Relaxed structures: Cr3Ru on amorphous ZrO2

The learned potential PET-MAD made the oxide and the electrode by melting and quenching. DFT then relaxed the atoms toward forces of 0.1 eV/Å.

A periodic stack of oxide and electrode (Cr74O84Ru24Zr42), relaxed in r2SCAN:
224
Lattice="10.5 0 0 0 10.5 0 0 0 25.7762" pbc="T T T"
Zr 1.9 2.664 0.138
Zr 1.881 8.375 0.234
Zr 9.551 0.538 0.317
O 0.27 9.435 0.395
Zr 7.342 3.14 0.627
Zr 9.682 5.831 0.617
O 3.153 4.264 0.747
O 0.905 6.752 1.099
O 3.55 6.782 1.13
O 5.646 9.852 1.103
O 3.173 1.386 1.179
O 0.633 4.189 1.274
O 6.207 7.318 1.291
O 0.598 1.584 1.542
O 5.813 4.547 1.629
O 5.871 1.945 1.7
O 2.926 9.305 1.678
O 8.311 9.593 1.682
O 8.537 4.485 1.768
O 8.44 1.689 1.869
Zr 2.185 5.436 2.128
O 8.964 6.947 2.133
Zr 4.604 8.214 2.305
Zr 6.883 0.275 2.571
Zr 7.144 6.06 2.711
Zr 2.13 0.546 2.756
Zr 10.141 2.971 2.848
Zr 5.267 3.278 3.289
Zr 9.303 8.572 3.29
O 0.587 9.588 3.322
O 3.508 4.469 3.486
O 5.312 6.773 3.541
O 2.75 7.078 3.716
O 5.59 9.556 3.74
O 3.704 1.89 3.798
O 0.845 4.499 3.86
O 1.109 1.921 4.024
O 6.8 4.468 4.014
O 7.766 7.434 4.197
O 6.22 1.598 4.295
O 2.995 9.989 4.281
O 8.14 10.056 4.32
O 9.025 2.587 4.448
O 0.045 7.276 4.618
Zr 1.641 8.505 4.852
Zr 2.433 3.221 4.951
Zr 4.068 5.999 5.029
Zr 4.501 0.476 5.261
Zr 7.969 1.353 5.518
Zr 6.601 8.498 5.454
O 4.792 3.932 5.561
Zr 0.261 5.506 5.788
O 8.789 5.252 5.927
O 2.428 5.045 5.951
O 5.845 6.544 5.959
O 4.57 8.959 6.018
Zr 6.872 4.586 6.136
O 0.843 9.92 6.22
O 2.899 1.625 6.279
O 6.388 0.001 6.421
O 0.697 3.357 6.619
O 7.29 2.748 6.86
Zr 0.691 1.331 6.964
O 9.134 0.808 7.126
Ru 3.161 7.976 7.169
Cr 2.813 5.786 7.691
Ru 8.6 6.281 7.711
Cr 5.431 6.735 7.827
Cr 1.163 9.067 7.815
Cr 5.203 9.491 7.777
Ru 4.855 3.991 7.984
Cr 7.594 10.23 7.977
Cr 3.441 1.583 8.113
Cr 0.869 6.804 8.206
Cr 7.201 8.14 8.443
Cr 0.879 3.731 8.624
Cr 7.066 2.585 8.83
Ru 9.569 8.51 8.848
Cr 3.419 10.127 8.961
Cr 6.658 5.587 9.123
Ru 9.539 0.762 9.22
Cr 9.688 5.214 9.296
Cr 5.538 1.135 9.45
Cr 2.898 7.861 9.647
Cr 1.729 1.486 9.678
Cr 3.475 3.35 9.673
Cr 4.337 5.756 9.833
Cr 1.172 9.832 9.96
Ru 1.927 5.366 10.054
Cr 9.889 2.873 10.217
Cr 7.461 9.803 10.211
Ru 5.509 7.992 10.271
Cr 5.69 3.601 10.383
Cr 8.299 6.83 10.523
Cr 0.38 7.176 10.511
Cr 7.695 1.69 10.928
Cr 7.806 4.326 10.922
Cr 9.573 9.34 11.161
Ru 3.679 9.858 11.275
Cr 4.088 1.943 11.443
Ru 1.694 3.183 11.486
Cr 10.02 4.931 11.633
Cr 3.224 7.193 11.669
Cr 5.781 5.959 11.826
Cr 6.082 10.493 11.836
Ru 10.469 1.048 11.898
Cr 1.371 8.748 11.959
Cr 3.739 4.554 12.074
Ru 7.463 8.137 12.295
Cr 1.483 5.744 12.518
Cr 9.836 7.191 12.492
Cr 8.736 3.075 12.645
Cr 8.398 0.113 12.721
Cr 2.186 0.84 12.742
Cr 5.913 3.113 12.69
Cr 5.067 8.389 12.786
Cr 7.759 5.559 13.035
Cr 4.782 0.677 13.497
Cr 0.767 3.186 13.605
Cr 3.349 2.845 13.793
Cr 3.687 6.563 13.82
Ru 2.961 9.136 13.799
Cr 10.401 9.584 13.761
Cr 7.107 1.52 13.859
Cr 9.946 5.076 14.241
Ru 1.064 7.34 14.202
Cr 5.005 4.695 14.266
Ru 6.641 9.476 14.345
Cr 9.62 2.067 14.569
Cr 6.242 6.862 14.561
Ru 8.804 7.787 14.648
Cr 7.655 3.963 14.714
Cr 0.968 0.617 14.84
Ru 2.234 4.821 14.799
Cr 5.477 2.494 15.289
Cr 8.7 10.438 15.29
Ru 3.404 0.729 15.356
Cr 4.612 8.294 15.509
Cr 8.197 6.037 16.046
Cr 6.023 0.471 16.079
Cr 2.1 8.888 16.084
Cr 7.934 2.335 16.233
Cr 10.148 4.098 16.158
Cr 3.943 6.191 16.196
Ru 1.568 2.533 16.258
Cr 0.491 6.58 16.304
Cr 3.77 3.573 16.549
Ru 6.024 4.838 16.532
Ru 10.187 9.238 16.618
Cr 7.314 8.57 16.651
Cr 9.914 1.363 17.002
Cr 1.638 0.154 17.365
Ru 1.934 5.101 17.407
Ru 4.66 9.435 17.433
Cr 3.861 1.47 17.529
Ru 8.35 4.166 17.583
Cr 6.175 7.181 17.608
Cr 9.336 7.26 17.584
Cr 2.846 7.76 17.66
Ru 7.963 0.276 17.805
Cr 5.957 2.625 17.833
Cr 4.518 3.813 18.669
O 2.607 0.796 18.943
O 6.914 1.625 19.097
Zr 1.779 2.736 19.178
O 9.887 6.922 19.297
O 6.639 7.265 19.469
O 2.16 7.802 19.459
O 8.361 4.287 19.625
O 1.599 4.889 19.576
Zr 6.881 9.327 19.73
O 10.357 2.805 19.858
O 5.004 10.262 19.933
O 4.814 5.284 19.95
Zr 3.105 9.496 20.224
Zr 10.157 5.089 20.34
Zr 8.488 2.116 20.388
O 3.534 2.918 20.386
Zr 3.07 6.146 20.44
Zr 6.83 5.446 20.509
Zr 5.323 1.732 20.562
Zr 10.475 8.353 20.697
O 8.578 8.945 20.837
O 1.182 9.95 20.794
O 6.767 3.186 21.173
O 7.075 0.408 21.326
O 8.616 6.138 21.517
O 3.85 7.785 21.492
O 0.894 6.767 21.567
O 0.149 4.329 22.103
O 2.84 5.055 22.149
O 9.271 1.421 22.23
O 1.511 1.966 22.248
O 3.306 10.171 22.18
O 6.285 5.514 22.448
O 4.888 2.192 22.51
Zr 8.319 9.934 22.704
Zr 3.096 3.106 22.752
O 10.277 9.264 22.786
Zr 1.399 0.095 22.941
O 8.292 3.898 23.193
Zr 6.265 3.555 23.286
Zr 1.27 5.754 23.306
O 7.38 8.201 23.292
Zr 3.974 8.509 23.441
Zr 10.039 2.883 23.46
Zr 8.001 6.129 23.509
O 4.453 4.314 24.109
O 1.486 3.819 24.21
O 10.003 5.705 24.342
O 2.441 7.124 24.26
O 5.283 9.88 24.326
O 3.248 1.88 24.516
O 2.531 9.61 24.486
O 0.49 1.217 24.592
O 5.216 7.296 24.659
O 8.143 10.256 24.796
O 6.227 2.163 24.922
O 6.85 4.814 25.048
O 9.057 2.619 25.363
O 8.246 7.072 25.4
Zr 6.837 8.577 25.394
Zr 4.746 0.927 25.552
Zr 4.836 5.487 25.692

A periodic stack of oxide and electrode (Cr74O84Ru24Zr42), relaxed in r2SCAN:
224
Lattice="10.5 0 0 0 10.5 0 0 0 25.7281" pbc="T T T"
Zr 6.399 8.398 0.045
O 10.368 8.403 0.119
Zr 0.594 10.281 0.148
Zr 7.573 1.571 0.212
Zr 3.998 10.487 0.386
O 6.134 0.005 0.478
Zr 3.724 3.253 0.569
O 0.631 5.111 0.808
O 4.45 8.546 0.922
O 7.524 3.546 1.016
O 1.884 2.533 1.147
O 5.862 6.454 1.244
Zr 10.154 6.674 1.278
O 9.905 2.555 1.492
O 7.873 8.412 1.459
O 2.204 10.432 1.663
O 4.531 1.654 1.77
O 1.891 7.426 1.836
O 3.702 4.81 1.946
Zr 3.953 7.023 2.182
O 10.383 10.367 2.174
O 7.763 1.194 2.326
O 8.912 5.413 2.52
Zr 1.03 1.721 2.8
Zr 8.459 3.347 2.843
Zr 8.476 9.737 2.76
Zr 1.403 8.927 3.112
O 10.006 7.785 3.157
Zr 5.761 1.133 3.454
O 3.49 8.609 3.539
O 6.487 3.036 3.704
O 6.633 9.804 3.716
O 2.432 2.79 3.93
O 4.976 6.154 3.913
O 10.138 2.7 4.042
Zr 3.552 4.517 4.002
O 1.469 0.284 4.322
O 2.31 5.921 4.254
Zr 8.953 6.368 4.317
O 9.225 9.976 4.72
O 4.211 0.721 4.774
O 8.371 4.361 4.828
O 7.582 7.563 5.122
O 1.414 8.476 5.263
Zr 3.552 9.332 5.424
O 6.795 1.175 5.456
O 4.509 3.435 5.619
O 10.339 5.781 5.567
Zr 5.679 6.872 5.649
Zr 6.873 3.182 5.835
Zr 7.389 9.804 5.801
Zr 2.843 2.032 5.87
Zr 10.218 3.628 5.903
O 5.497 8.951 6.06
Zr 0.358 10.172 6.147
O 1.813 4.135 6.218
Zr 1.691 6.467 6.221
O 3.645 7.275 6.184
O 0.696 1.8 6.477
O 6.379 5.147 6.46
O 2.546 0.09 6.674
O 8.644 2.706 6.849
O 8.974 9.552 7.147
Cr 4.792 4.23 7.415
Cr 4.016 6.459 7.931
Cr 2.315 4.198 8.064
Cr 9.623 8.002 8.171
Ru 5.56 8.623 8.235
Cr 6.457 5.739 8.37
Cr 0.912 1.966 8.493
Cr 2.499 10.464 8.541
Cr 8.703 1.802 8.626
Ru 1.387 8.352 8.671
Cr 7.942 9.56 8.81
Cr 6.116 3.231 8.951
Ru 8.75 4.071 8.98
Ru 10.423 5.997 9.04
Cr 3.35 2.47 9.052
Ru 6.172 0.866 9.167
Cr 2.429 6.174 9.286
Cr 0.228 0.059 9.475
Ru 7.736 7.304 9.716
Cr 3.566 8.354 9.69
Cr 4.308 4.61 9.779
Cr 4.124 0.081 10.086
Cr 5.181 6.736 10.167
Cr 10.011 8.421 10.331
Ru 1.569 3.907 10.394
Cr 8.376 0.284 10.526
Cr 10.127 2.2 10.458
Cr 6.912 4.947 10.481
Ru 6.047 9.013 10.684
Ru 2.03 1.203 10.902
Cr 5.001 2.449 10.931
Ru 7.618 2.618 10.976
Cr 9.682 4.446 11.081
Cr 2.035 9.075 11.253
Cr 0.899 6.346 11.363
Cr 8.859 6.473 11.621
Cr 3.243 6.129 11.678
Cr 6.093 0.583 11.845
Cr 3.294 3.3 11.912
Cr 8.175 8.976 11.905
Ru 10.315 0.124 12.096
Cr 5.291 4.873 12.163
Cr 6.474 6.981 12.325
Cr 4.074 8.683 12.267
Cr 3.877 0.461 12.679
Cr 10.471 8.09 12.659
Ru 7.925 4.548 12.912
Cr 9.81 2.87 12.957
Cr 5.865 2.892 13.089
Cr 1.597 4.354 13.06
Ru 8.01 1.093 13.2
Cr 1.481 1.951 13.289
Cr 2.221 7.12 13.354
Cr 6.262 9.352 13.36
Cr 10.307 5.628 13.638
Ru 1.737 9.735 13.697
Cr 3.765 4.814 13.859
Cr 8.062 7.176 13.894
Cr 3.647 2.114 14.123
Ru 8.955 9.415 14.225
Ru 4.574 7.201 14.274
Cr 6.208 5.319 14.443
Cr 10.189 1.026 14.611
Cr 6.034 0.937 14.77
Cr 0.224 7.643 14.842
Cr 4.284 9.911 14.889
Cr 8.002 2.811 15.098
Cr 0.016 3.673 15.073
Cr 1.883 5.653 15.393
Ru 5.276 3.301 15.472
Ru 8.535 5.224 15.495
Cr 2.519 8.308 15.549
Cr 2.14 0.628 15.663
Cr 2.49 3.349 15.724
Ru 6.684 9.026 15.657
Cr 8.225 0.652 16.061
Cr 6.545 6.678 16.143
Cr 0.287 9.699 16.273
Cr 4.346 5.496 16.38
Ru 8.991 8.07 16.502
Cr 4.258 1.418 16.587
Cr 0.23 1.842 16.598
Cr 0.037 5.865 16.607
Ru 4.49 8.044 16.94
Cr 6.757 4.455 17.027
Cr 6.61 1.98 17.189
Cr 1.307 7.716 17.285
Cr 5.681 10.427 17.344
Cr 1.065 4.089 17.446
Ru 9.001 3.253 17.451
Cr 3.208 9.955 17.499
Cr 2.619 5.744 17.811
Ru 2.462 2.102 17.913
Cr 4.759 3.706 17.919
Cr 8.218 6.226 17.963
Cr 1.022 0.149 18.107
Cr 7.029 8.091 18.074
Ru 5.442 6.134 18.503
Zr 8.475 0.443 18.919
O 6.392 0.944 18.92
O 1.982 7.227 19.03
O 1.612 4.478 19.259
O 2.653 10.041 19.303
O 8.872 2.466 19.495
O 7.726 9.038 19.47
O 8.92 5.922 19.604
O 10.485 0.249 19.684
O 5.16 3.23 19.842
Zr 3.76 8.145 19.843
Zr 4.44 1.016 19.916
Zr 7.24 3.84 19.896
O 2.675 2.209 19.997
Zr 0.457 6.15 20
Zr 0.497 2.661 20.368
Zr 3.408 4.326 20.593
O 4.47 6.27 20.562
O 10.152 8.011 20.717
Zr 8.053 7.421 20.759
O 4.86 9.662 20.793
O 10.053 4.281 21.093
O 7.053 5.453 21.151
Zr 0.733 9.712 21.323
O 1.924 5.745 21.391
O 2.323 8.386 21.424
O 7.942 10.498 21.804
O 0.025 1.449 21.936
O 7.556 2.947 21.889
O 6.42 7.931 21.918
O 5.044 1.389 22
O 2.042 3.34 22.044
O 4.565 4.247 22.386
O 2.322 0.066 22.462
Zr 6.103 9.969 22.52
Zr 5.607 6.149 22.618
O 8.948 6.551 22.579
Zr 8.863 4.454 22.794
Zr 5.914 2.869 23.18
O 10.249 9.603 23.184
Zr 9.022 0.882 23.264
Zr 2.36 1.815 23.349
Zr 1.968 5.419 23.349
O 3.694 6.679 23.367
Zr 2.862 8.552 23.41
O 6.974 4.73 23.628
O 0.105 4.664 23.845
O 1.191 7.259 23.789
O 6.901 1.178 23.957
O 4.785 9.368 24.021
Zr 9.425 7.838 24.054
O 7.71 8.901 24.173
O 8.927 2.824 24.357
O 6.057 6.808 24.504
O 0.814 1.498 24.592
O 2.435 3.846 24.722
O 3.819 1.584 24.784
O 2.328 9.68 25.015
O 5.441 3.631 25.215
O 9.088 0.409 25.425
O 8.702 6.311 25.477
Zr 0.337 3.403 25.553
Zr 6.829 5.244 25.718

A periodic stack of oxide and electrode (Cr74O84Ru24Zr42), relaxed in r2SCAN:
224
Lattice="10.5 0 0 0 10.5 0 0 0 25.998" pbc="T T T"
O 8.709 4.03 0.147
Zr 8.395 8.743 0.052
Zr 3.794 8 0.193
O 0.353 0.263 0.267
O 3.595 2.992 0.274
Zr 2.434 4.85 0.25
Zr 6.713 5.605 0.304
Zr 7.698 2.119 0.401
Zr 1.761 1.763 0.476
O 4.775 6.183 0.743
O 5.842 1.29 1.01
O 8.122 0.035 1.215
O 6.325 3.752 1.189
O 3.379 0.756 1.334
O 1.037 3.584 1.298
O 2.387 6.658 1.38
O 6.906 8.115 1.396
O 8.431 6.027 1.654
O 9.585 8.464 1.875
Zr 5.9 9.884 1.927
Zr 10.028 0.044 2.236
O 8.759 2.249 2.233
Zr 4.785 2.717 2.159
Zr 9.422 4.325 2.188
O 4.273 8.548 2.285
O 3.432 4.454 2.433
O 1.23 1.414 2.558
O 1.303 9.385 2.695
Zr 0.825 7.374 2.776
O 0.505 5.378 2.858
Zr 4.144 6.396 2.878
Zr 7.901 7.452 3.127
Zr 2.788 0.187 3.233
O 6.2 6.192 3.152
O 4.955 0.587 3.387
Zr 1.685 3.504 3.474
O 7.134 9.37 3.554
O 5.823 3.167 3.853
O 8.136 4.365 3.93
O 3.258 2.195 3.966
O 10.341 3.142 3.956
O 2.451 7.114 4.028
O 9.552 0.378 4.16
O 9.795 7.349 4.269
Zr 8.549 2.302 4.388
O 4.482 5.661 4.873
Zr 6.488 5.063 4.982
O 7.085 1.067 5.242
O 7.318 7.423 5.201
O 1.882 10.304 5.234
Zr 5.124 1.736 5.254
O 1.849 4.418 5.324
Zr 6.987 9.501 5.536
Zr 2.787 6.204 5.864
O 5.11 9.99 5.875
Zr 0 0.146 6.086
O 9.468 1.991 6.219
O 5.884 3.463 6.309
Zr 9.28 7.052 6.301
O 7.964 5.449 6.492
O 8.869 9.253 6.484
O 0.925 7.043 6.736
O 3.726 1.438 6.801
O 3.679 7.802 6.781
Zr 3.234 9.815 6.788
Cr 1.328 3.837 7.021
Cr 2.147 2.14 7.718
Cr 10.03 2.432 7.885
Cr 5.742 3.593 8.105
Cr 0.773 8.322 8.22
Cr 7.97 5.432 8.351
Cr 1.456 5.912 8.442
Cr 9.372 9.117 8.418
Cr 3.512 4.236 8.492
Cr 3.541 7.16 8.545
Cr 0.53 0.677 8.768
Cr 4.319 1.356 8.769
Cr 9.95 4.677 8.774
Ru 5.414 5.832 9.076
Cr 7.875 3.375 9.153
Ru 2.788 9.634 9.377
Ru 8.611 0.909 9.55
Cr 1.546 3.559 9.533
Cr 9.781 7.078 9.564
Ru 6.375 9.67 9.568
Cr 6.195 1.777 9.747
Ru 7.233 7.258 9.863
Cr 2.138 1.394 10.254
Cr 1.882 7.494 10.288
Cr 3.943 2.866 10.4
Cr 3.299 5.379 10.446
Cr 10.147 2.809 10.561
Cr 0.5 9.663 10.562
Cr 5.954 4.122 10.73
Cr 4.512 0.162 10.78
Ru 4.321 7.93 10.809
Cr 0.564 5.399 10.925
Ru 8.571 4.976 11.034
Ru 8.746 9.039 10.988
Cr 7.725 2.589 11.5
Cr 6.892 0.246 11.576
Cr 5.934 6.048 11.82
Cr 9.102 0.773 11.938
Cr 0.323 7.574 12.009
Cr 6.352 8.581 12.04
Ru 1.86 3.69 12.125
Ru 0.927 1.195 12.238
Cr 8.507 6.924 12.198
Ru 2.501 9.371 12.256
Cr 5.51 2.106 12.4
Cr 2.727 6.371 12.401
Cr 3.31 1.538 12.574
Cr 4.265 4.198 12.558
Cr 9.562 3.204 12.872
Cr 4.93 10.163 13.07
Cr 7.077 4.278 13.184
Cr 0.054 9.492 13.156
Cr 0.37 5.628 13.342
Ru 4.439 7.71 13.566
Cr 7.968 9.516 13.603
Cr 7.377 1.34 13.888
Ru 6.951 6.99 13.994
Cr 1.765 7.824 14.173
Cr 0.814 2.961 14.32
Cr 4.893 5.474 14.302
Cr 2.002 0.539 14.436
Ru 9.839 1.016 14.35
Cr 3.523 2.934 14.374
Ru 8.986 5.211 14.591
Ru 9.561 7.779 14.553
Ru 2.247 4.963 14.672
Ru 5.854 3.078 14.885
Cr 4.533 0.866 14.978
Cr 6.168 9.333 14.963
Cr 3.353 9.225 15.109
Cr 8.488 2.858 15.569
Cr 0.754 9.492 15.558
Cr 6.808 5.124 15.713
Cr 8.576 10.202 15.822
Cr 3.246 6.698 15.866
Cr 0.647 6.565 16.029
Cr 7.699 7.624 16.218
Cr 6.578 1.085 16.301
Ru 2.395 2.636 16.426
Cr 5.27 7.438 16.358
Cr 0.113 1.465 16.537
Ru 0.23 4.162 16.481
Cr 4.38 4.553 16.648
Cr 4.575 1.992 16.945
Cr 2.485 0.237 16.98
Cr 2.153 8.346 16.999
Cr 8.698 5.313 17.095
Cr 9.828 8.397 17.186
Ru 4.796 9.833 17.18
Cr 7.092 3.156 17.331
Cr 2.428 4.845 17.501
Cr 7.196 9.396 17.509
Cr 8.459 1.097 17.831
Ru 6.142 5.854 17.836
Cr 9.748 2.811 18.142
Ru 0.348 10.194 18.087
Cr 0.07 6.59 18.162
Ru 8.237 7.27 18.529
O 7.638 2.507 19.129
Zr 5.976 1.004 19.245
O 7.733 10.323 19.193
O 2.531 4.586 19.383
Zr 4.493 4.219 19.615
O 5.26 6.086 19.741
O 0.938 6.743 19.832
Zr 5.253 8.125 19.77
O 10.461 2.867 19.935
O 4.697 2.282 20.254
O 7.339 7.839 20.303
O 0.222 9.912 20.253
Zr 0.797 4.773 20.572
O 5.131 10.087 20.551
O 9.252 5.083 20.678
Zr 8.727 9.421 20.78
Zr 8.433 3.148 20.948
O 3.506 7.73 21
Zr 1.543 8.421 20.973
O 8.994 1.127 21.323
Zr 0.708 1.232 21.362
O 6.883 4.527 21.394
O 2.397 10.36 21.417
O 2.436 2.357 21.578
Zr 4.106 0.948 21.794
Zr 7.912 6.308 21.752
O 9.639 7.734 21.771
O 6.531 1.793 21.959
O 4.292 4.598 22.041
O 1.771 5.629 22.237
O 0.365 3.475 22.427
O 5.979 7.128 22.374
O 7.529 9.605 22.366
Zr 3.921 6.507 22.668
O 8.29 3.155 23.027
O 1.548 8.258 22.976
O 0.1 0.404 23.07
Zr 5.984 3.534 23.073
Zr 2.426 3.697 23.143
Zr 7.997 0.996 23.293
O 9.06 5.656 23.379
O 4.919 10.42 23.432
O 4.172 2.438 23.478
Zr 0.169 6.843 23.681
Zr 6.141 8.738 23.79
O 4.355 7.706 24.225
Zr 9.799 3.77 24.36
O 3.201 5.243 24.412
O 6.347 4.85 24.507
Zr 1.081 9.83 24.521
O 6.463 2.014 24.622
O 2.581 0.684 24.804
O 1.353 3.099 24.808
O 9.98 8.375 24.784
O 7.54 10.04 24.76
O 9.112 1.84 24.945
O 7.218 7.413 25.006
O 0.579 5.494 25.105
Zr 4.603 1.068 25.177
O 2.055 8.477 25.593
O 5.112 9.586 25.893

A periodic stack of oxide and electrode (Cr74O84Ru24Zr42), relaxed in r2SCAN:
224
Lattice="10.5 0 0 0 10.5 0 0 0 25.9039" pbc="T T T"
O 4.467 2.334 0.004
Zr 6.899 5.548 0.358
Zr 3.509 7.198 0.414
Zr 8.709 8.916 0.374
Zr 9.799 3.882 0.51
O 2.523 0.327 0.652
O 8.462 2.162 0.703
O 1.106 2.598 0.743
O 4.717 8.872 0.748
Zr 6.365 2.2 1.088
O 1.8 8.104 1.08
O 0.7 5.058 1.244
O 5.034 6.122 1.188
O 7.24 7.607 1.213
O 10.387 10.327 1.176
O 9.762 7.68 1.627
O 5.232 0.679 1.825
O 3.198 3.873 1.782
O 6.188 4.121 1.829
O 8.432 5.18 1.808
O 7.816 10.034 1.823
Zr 1.78 9.793 2.247
Zr 0.918 6.605 2.426
Zr 5.911 9.31 2.378
Zr 9.229 1.075 2.525
O 9.803 3.091 2.692
O 3.094 6.725 2.683
Zr 1.563 3.006 2.8
Zr 4.419 5.026 2.843
O 7.314 1.959 3.05
Zr 8.256 7.102 3.05
O 0.853 0.941 3.261
Zr 7.718 3.954 3.385
O 3.644 9.544 3.391
O 6.182 7.786 3.685
O 3.169 2.111 3.763
O 1.633 4.728 3.813
O 1.296 8.438 3.837
O 10.094 6.416 3.921
O 5.581 3.923 4.146
O 7.666 5.671 4.43
O 8.62 8.531 4.397
O 6.113 10.368 4.401
O 9.084 0.748 4.512
Zr 3.192 7.681 4.626
Zr 4.104 0.707 4.704
O 4.008 5.79 4.867
O 8.04 3.311 5.324
Zr 0.471 0.771 5.442
Zr 7.357 1.369 5.456
O 0.401 2.827 5.608
Zr 10.162 7.68 5.597
Zr 6.727 8.596 5.616
Zr 1.258 4.689 5.828
O 2.504 0.349 5.851
O 4.595 8.59 5.855
O 5.294 2.006 5.954
Zr 4.737 4.158 5.965
O 1.756 6.955 5.978
O 10.461 9.527 6.365
O 2.85 3.643 6.465
Zr 8.088 4.978 6.524
O 10.06 5.621 6.474
O 8.19 7.269 6.474
O 7.58 10.174 6.567
O 6.14 5.184 6.925
Cr 0.03 2.408 7.574
Cr 4.41 8.556 7.723
Cr 2.279 0.683 7.758
Cr 2.031 7.18 7.933
Cr 5.232 1.911 7.957
Cr 2.212 3.301 8.239
Cr 8.497 8.005 8.154
Cr 0.25 9.941 8.23
Cr 7.446 0.271 8.354
Cr 10.186 5.418 8.425
Ru 8.296 2.405 8.451
Cr 6.157 4.39 8.694
Cr 4.891 0.04 8.894
Ru 6.322 8.245 8.908
Cr 3.78 6.817 8.977
Ru 2.516 9.385 9.297
Cr 1.756 5.482 9.375
Ru 0.131 7.737 9.36
Cr 0.505 1.172 9.552
Cr 3.185 1.751 9.552
Cr 10.385 3.588 9.553
Cr 4.149 4.089 9.557
Cr 8.348 6.644 9.706
Cr 8.853 9.769 9.926
Cr 6.006 2.137 10.101
Cr 8.073 4.195 10.14
Cr 5.9 6.022 10.175
Cr 6.416 10.189 10.591
Cr 1.865 3.538 10.786
Cr 8.335 1.443 10.871
Ru 4.455 8.117 10.874
Cr 1.976 7.224 11.047
Cr 0.863 9.608 11.041
Cr 4.248 0.384 11.177
Ru 10.262 5.518 11.213
Cr 7.005 7.913 11.356
Cr 4.016 2.759 11.635
Cr 5.935 4.301 11.558
Ru 3.526 5.421 11.734
Ru 9.508 8.099 11.78
Ru 1.853 1.336 11.866
Ru 10.127 2.845 11.892
Cr 7.916 5.799 12.011
Cr 2.835 9.388 12.154
Cr 10.038 0.307 12.26
Cr 7.85 9.978 12.325
Cr 7.514 3.161 12.491
Cr 6.157 1.417 12.717
Cr 5.424 6.572 12.708
Cr 5.335 9.289 12.793
Cr 1.307 5.62 12.937
Cr 0.905 7.954 13.224
Ru 2.245 3.507 13.307
Cr 3.764 1.018 13.582
Ru 3.292 7.536 13.619
Cr 7.521 7.855 13.603
Cr 4.968 3.418 13.671
Cr 9.381 4.093 13.747
Cr 8.636 1.436 13.78
Cr 1.501 10.175 13.837
Ru 6.799 5.207 14.103
Ru 9.474 6.537 14.051
Ru 0.48 1.797 14.401
Ru 9.502 9.363 14.413
Ru 6.771 10.143 14.491
Cr 4.078 5.39 14.724
Cr 7.182 2.83 14.946
Cr 3.985 9.625 14.878
Cr 5.644 7.72 14.968
Cr 0.543 4.235 15.138
Ru 1.465 6.408 15.239
Cr 3.098 2.778 15.348
Cr 5.224 1.336 15.511
Cr 1.605 8.771 15.671
Cr 8.774 5.411 16.041
Cr 7.956 8.106 15.973
Cr 2.503 0.597 16.068
Cr 8.029 0.61 16.241
Cr 9.146 2.759 16.247
Cr 5.287 3.86 16.22
Cr 3.747 7.275 16.32
Cr 6.377 6.065 16.396
Ru 10.365 0.235 16.48
Cr 2.753 4.758 16.647
Ru 1.083 2.596 16.818
Cr 10.113 7.656 16.78
Ru 6.021 9.754 16.907
Cr 6.628 2.085 17.144
Cr 3.952 2.351 17.345
Cr 7.641 4.3 17.449
Ru 0.249 5.119 17.43
Ru 3.49 9.453 17.384
Cr 4.375 5.471 17.687
Cr 1.836 7.088 17.662
Cr 6.011 7.617 17.779
Cr 0.981 9.486 17.896
Cr 8.43 6.838 18.07
Ru 8.483 9.09 18.198
O 3.343 2.308 19.234
O 0.543 4.052 19.224
O 7.792 5.159 19.21
Zr 2.533 4.118 19.469
O 3.966 9.185 19.46
O 4.202 5.377 19.616
O 1.889 6.843 19.55
O 5.776 7.317 19.706
O 1.264 9.922 19.712
Zr 3.126 0.464 20.047
Zr 0.112 7.789 20.043
O 7.864 10.482 19.97
O 8.581 2.446 20.091
Zr 9.878 0.536 20.164
Zr 9.4 4.361 20.223
Zr 6.188 9.32 20.217
Zr 3.707 7.316 20.402
Zr 6.199 5.426 20.529
O 5.351 0.659 20.591
O 5.865 3.547 21.001
O 0.694 1.805 21.073
Zr 6.955 1.792 21.13
O 9.886 6.233 21.137
O 9.965 9.298 21.339
O 2.304 4.27 21.59
O 4.632 8.632 21.779
O 2.838 0.344 21.933
O 2.28 7.446 22.03
O 7.145 8.535 21.982
O 4.797 6.055 22.114
O 9.673 3.827 22.189
O 7.454 5.382 22.213
O 8.361 0.766 22.482
Zr 1.001 3.047 22.614
Zr 2.859 9.214 23.017
Zr 8.776 9.238 23.011
O 6.708 2.476 23.056
Zr 9.506 5.72 23.22
Zr 2.837 5.763 23.271
Zr 5.931 4.337 23.365
Zr 5.757 8 23.48
O 0.929 5.037 23.646
O 9.72 7.628 23.734
O 3.982 4.096 23.804
O 4.616 9.801 24.032
O 2.016 2.178 24.23
O 3.678 7.516 24.241
O 1.431 9.862 24.222
Zr 8.052 1.7 24.37
O 6.11 6.181 24.484
O 9.982 2.518 24.559
O 7.358 8.689 24.586
O 9.271 10.417 24.784
O 8.857 5.212 25.129
O 6.739 3.694 25.24
Zr 0.722 0.83 25.317
O 6.523 0.842 25.407
O 2.768 5.523 25.436
Zr 2.897 3.478 25.612
Zr 4.452 0.269 25.759
